Relaxed structures: Cmcm Ta3N5(110) on R-3 ZnPtF6(01-12)

1 cell of Ta3N5(110) on 2 of ZnPtF6(01-12), with [1-10] along [01-1-1]; the film is strained by −1.6% and −4.9% in the plane and +3.0% along its normal. The learned potential PET-MAD placed the film on the substrate, for up to three pairs of terminations. DFT then relaxed up to 6 Å on each side of the interface, with the rest of the substrate held and the rest of the film rigid, and the same atoms of each slab alone.

The interface (60 F, 70 N, 10 Pt, 42 Ta and 10 Zn atoms), relaxed in r2SCAN+rVV10:
192
Lattice="0 5.3852 0 -9.7692 0 0 0 0 57.6" pbc="T T F"
F -6.603 4.907 7.066
F -1.718 4.907 7.066
F -8.896 0.302 8.239
F -4.011 0.302 8.239
F -8.186 2.999 8.219
F -3.301 2.999 8.219
Pt -7.329 4.661 8.793
Pt -2.444 4.661 8.793
Zn -9.69 1.945 8.977
Zn -4.805 1.945 8.977
F -6.488 0.951 9.346
F -1.604 0.951 9.346
F -5.757 3.636 9.322
F -0.873 3.636 9.322
F -8.093 4.379 10.613
F -3.208 4.379 10.613
F -8.924 1.685 10.764
F -4.04 1.685 10.764
F -6.443 2.418 11.888
F -1.558 2.418 11.888
F -5.683 5.148 11.906
F -0.798 5.148 11.906
Pt -9.762 1.435 12.506
Pt -4.877 1.435 12.506
Zn -7.335 4.13 12.464
Zn -2.45 4.13 12.464
F -8.18 0.464 13.081
F -3.296 0.464 13.081
F -8.972 3.119 13.066
F -4.087 3.119 13.066
F -5.676 1.187 14.258
F -0.791 1.187 14.258
F -6.535 3.893 14.326
F -1.651 3.893 14.326
F -8.124 1.961 15.517
F -3.24 1.961 15.517
F -8.916 4.616 15.502
F -4.031 4.616 15.502
Zn -4.885 0.955 16.094
Zn 0 0.955 16.094
Pt -7.327 3.647 16.094
Pt -2.442 3.647 16.094
F -5.738 2.679 16.685
F -0.853 2.679 16.685
F -6.529 5.334 16.67
F -1.645 5.334 16.67
F -8.978 0.723 17.929
F -4.093 0.723 17.929
F -8.118 3.402 17.862
F -3.234 3.402 17.862
F -6.473 1.446 19.106
F -1.589 1.446 19.106
F -5.682 4.176 19.121
F -0.797 4.176 19.121
Zn -7.346 3.177 19.603
Pt -4.885 0.472 19.703
Pt -0.008 0.475 19.709
Zn -2.436 3.166 19.686
F -8.981 2.164 20.246
F -4.066 2.143 20.283
F -8.183 4.894 20.253
F -3.296 4.884 20.276
F -6.519 2.949 21.35
F -5.624 0.236 21.488
F -0.772 0.258 21.494
F -1.686 2.812 21.56
F -9.095 3.689 22.547
F -8.269 1.01 22.576
F -4.098 3.808 22.625
F -3.449 1.072 22.926
Pt -7.481 2.728 23.001
Pt -2.589 2.789 23.267
F -6.801 4.443 23.567
Zn -9.676 5.321 23.571
Zn -5.032 5.346 23.606
F -5.909 1.814 23.666
F -1.732 4.468 23.741
F -1.03 1.828 24.063
F -8.293 2.523 24.728
F -3.622 2.87 24.91
N -9.115 0.105 25.541
N -5.55 0.059 25.691
N -2.506 0.647 26.092
Ta -7.387 1 26.186
Ta -0.691 1.482 26.401
Ta -4.265 1.519 26.488
N -6.113 2.552 26.453
N -1.203 3.39 26.759
N -8.638 2.282 27.138
Ta -5.536 4.123 27.332
N -3.793 3.234 27.443
Ta -9.214 4.061 27.38
Ta -2.499 4.705 27.624
N -7.4 5.199 27.738
N -0.736 0.438 28.041
N -4.271 0.478 28.088
N -9.17 3.995 29.419
N -5.701 3.996 29.446
N -2.53 4.679 29.712
Ta -7.423 5.052 29.837
Ta -4.382 0.295 30.112
Ta -0.705 0.302 30.087
N -6.18 1.174 30.292
N -8.681 1.081 30.55
N -1.292 2.053 30.646
N -3.814 1.958 30.915
Ta -9.271 2.816 31.127
Ta -5.613 2.816 31.118
Ta -2.555 3.446 31.362
N -7.441 3.863 31.506
N -4.294 4.53 31.757
N -0.812 4.523 31.764
N -9.18 2.639 33.161
N -5.7 2.641 33.172
N -2.558 3.303 33.42
Ta -7.446 3.719 33.567
Ta -4.387 4.349 33.808
Ta -0.729 4.35 33.8
N -6.177 5.202 34.054
N -8.697 5.133 34.22
N -1.299 0.682 34.439
N -3.818 0.619 34.602
Ta -9.271 1.468 34.859
Ta -5.613 1.468 34.85
Ta -2.555 2.098 35.095
N -7.441 2.514 35.239
N -4.294 3.181 35.489
N -0.812 3.175 35.497
N -9.18 1.29 36.893
N -5.7 1.293 36.905
N -2.558 1.954 37.153
Ta -7.446 2.371 37.299
Ta -4.387 3.001 37.54
Ta -0.729 3.002 37.533
N -6.177 3.853 37.786
N -8.697 3.784 37.952
N -1.299 4.719 38.172
N -3.818 4.655 38.334
Ta -9.271 0.119 38.592
Ta -5.613 0.119 38.583
Ta -2.555 0.749 38.827
N -7.441 1.166 38.971
N -4.294 1.833 39.222
N -0.812 1.826 39.229
N -9.18 5.327 40.626
N -5.7 5.33 40.637
N -2.558 0.606 40.886
Ta -7.446 1.022 41.032
Ta -4.387 1.652 41.273
Ta -0.729 1.653 41.265
N -6.177 2.505 41.519
N -8.697 2.436 41.685
N -1.299 3.371 41.904
N -3.818 3.307 42.067
Ta -9.271 4.156 42.325
Ta -5.613 4.156 42.315
Ta -2.555 4.786 42.56
N -7.441 5.202 42.704
N -4.294 0.484 42.954
N -0.812 0.478 42.962
N -9.18 3.979 44.358
N -5.7 3.981 44.37
N -2.558 4.643 44.618
Ta -7.446 5.059 44.764
Ta -4.387 0.304 45.005
Ta -0.729 0.305 44.998
N -6.177 1.156 45.252
N -8.697 1.087 45.417
N -1.305 2.027 45.577
N -3.814 1.978 45.74
Ta -9.28 2.814 46.008
Ta -5.604 2.828 46.019
Ta -2.575 3.457 46.266
N -7.463 3.868 46.45
N -4.293 4.521 46.694
N -0.81 4.489 46.703
N -9.197 2.539 48.023
N -5.732 2.566 48.03
N -2.601 3.229 48.315
Ta -7.463 3.752 48.538
Ta -0.753 4.3 48.782
Ta -4.389 4.358 48.891
N -6.19 5.191 48.891
N -1.41 0.606 49.209
N -8.757 5.015 49.348
Ta -9.325 1.571 49.629
Ta -5.672 1.61 49.647
N -3.874 0.498 49.885
Ta -2.6 2.093 49.867
N -7.481 2.288 50.108
N -0.869 2.908 50.418
N -4.348 3.018 50.365

The strained slab of Cmcm Ta3N5(110) alone (70 N and 42 Ta atoms), relaxed in r2SCAN+rVV10:
112
Lattice="0 5.3852 0 -9.7692 0 0 0 0 38.4" pbc="T T F"
N -5.83 0.163 6.822
N -9.307 0.058 6.871
N -2.679 0.757 7.159
Ta -7.563 0.971 7.362
N -8.844 2.574 7.412
Ta -4.522 1.511 7.613
Ta -0.866 1.476 7.596
N -3.962 3.448 7.928
N -6.369 2.461 8.038
N -1.397 3.291 8.321
Ta -9.371 4.112 8.376
Ta -5.714 4.156 8.484
Ta -2.664 4.729 8.719
N -7.561 5.255 8.939
N -4.413 0.531 9.221
N -0.898 0.51 9.211
N -9.273 3.942 10.544
N -5.785 3.969 10.553
N -2.665 4.617 10.804
Ta -7.561 5.008 10.976
Ta -0.815 0.254 11.231
Ta -4.502 0.267 11.253
N -6.295 1.115 11.509
N -8.796 1.062 11.623
N -1.405 1.977 11.874
N -3.921 1.942 12.005
Ta -5.718 2.781 12.248
Ta -9.377 2.781 12.257
Ta -2.661 3.411 12.492
N -7.547 3.828 12.636
N -4.4 4.495 12.887
N -0.918 4.488 12.894
N -9.286 2.604 14.291
N -5.806 2.606 14.302
N -2.663 3.268 14.55
Ta -7.551 3.684 14.697
Ta -4.492 4.314 14.938
Ta -0.835 4.315 14.93
N -6.283 5.166 15.184
N -8.803 5.098 15.35
N -1.405 0.647 15.569
N -3.924 0.584 15.732
Ta -9.377 1.433 15.989
Ta -5.718 1.433 15.98
Ta -2.661 2.063 16.225
N -7.547 2.479 16.369
N -4.4 3.146 16.619
N -0.918 3.139 16.627
N -9.286 1.255 18.023
N -5.806 1.258 18.035
N -2.663 1.919 18.283
Ta -7.551 2.336 18.429
Ta -4.492 2.966 18.67
Ta -0.835 2.966 18.663
N -6.283 3.818 18.916
N -8.803 3.749 19.082
N -1.405 4.684 19.302
N -3.924 4.62 19.465
Ta -9.377 0.084 19.722
Ta -5.718 0.084 19.713
Ta -2.661 0.714 19.957
N -7.547 1.131 20.101
N -4.4 1.798 20.352
N -0.918 1.791 20.359
N -9.286 5.292 21.756
N -5.806 5.295 21.767
N -2.663 0.571 22.015
Ta -7.551 0.987 22.162
Ta -4.492 1.617 22.403
Ta -0.835 1.618 22.395
N -6.283 2.47 22.649
N -8.803 2.401 22.815
N -1.405 3.336 23.034
N -3.924 3.272 23.197
Ta -5.718 4.121 23.445
Ta -9.377 4.121 23.454
Ta -2.661 4.751 23.69
N -7.547 5.167 23.834
N -4.4 0.449 24.084
N -0.918 0.443 24.092
N -9.286 3.944 25.488
N -5.806 3.946 25.5
N -2.663 4.607 25.748
Ta -7.551 5.024 25.894
Ta -4.492 0.269 26.135
Ta -0.835 0.27 26.128
N -6.283 1.121 26.381
N -8.803 1.052 26.547
N -1.411 1.991 26.707
N -3.92 1.943 26.87
Ta -9.386 2.779 27.138
Ta -5.71 2.793 27.149
Ta -2.681 3.422 27.396
N -7.568 3.833 27.58
N -4.399 4.486 27.824
N -0.916 4.454 27.833
N -9.303 2.504 29.153
N -5.838 2.53 29.16
N -2.707 3.194 29.445
Ta -7.569 3.716 29.668
Ta -0.859 4.265 29.912
Ta -4.495 4.323 30.021
N -6.296 5.156 30.021
N -1.516 0.571 30.339
N -8.863 4.98 30.478
Ta -9.431 1.536 30.759
Ta -5.778 1.575 30.777
N -3.98 0.462 31.015
Ta -2.706 2.058 30.997
N -7.587 2.252 31.238
N -0.974 2.873 31.548
N -4.454 2.982 31.495
